Relaxed structures from a DFT study of gaseous [InI3]2; name: indium triiodide dimer

They can include metastable forms and fragments. An ion may have rearranged or come apart. Learned potentials proposed many of the starting structures.

The neutral form of (InI3)2 (6 I and 2 In atoms, singlet), relaxed in ωB97X-D3(BJ):
8
pbc="F F F"
In -0.489 -0.469 -1.682
I -1.875 -0.64 0.713
I 0.968 -2.611 -1.924
I -2.095 0.441 -3.518
In 0.439 0.544 1.673
I -0.204 2.503 3.264
I 2.114 -1.356 2.269
I 1.142 1.589 -0.795

The cation of (InI3)2 (6 I and 2 In atoms, charge +1, doublet), relaxed in ωB97X-D3(BJ):
8
pbc="F F F"
In -0.591 -0.302 -1.624
I -2.077 -0.382 0.688
I 1.119 -2.367 -1.261
I -1.834 -0.14 -3.863
In 0.29 0.682 1.588
I 0.26 2.16 3.685
I 1.902 -1.492 1.608
I 0.931 1.841 -0.82

The anion of (InI3)2 (6 I and 2 In atoms, charge -1, doublet), relaxed in ωB97X-D3(BJ):
8
pbc="F F F"
In -1.235 -0.735 -1.647
I -1.744 -0.722 1.68
I 0.554 -2.76 -1.476
I -1.733 -0.028 -4.257
In 0.535 0.673 1.567
I 0.399 2.854 3.073
I 2.671 -0.784 2.087
I 0.554 1.502 -1.027
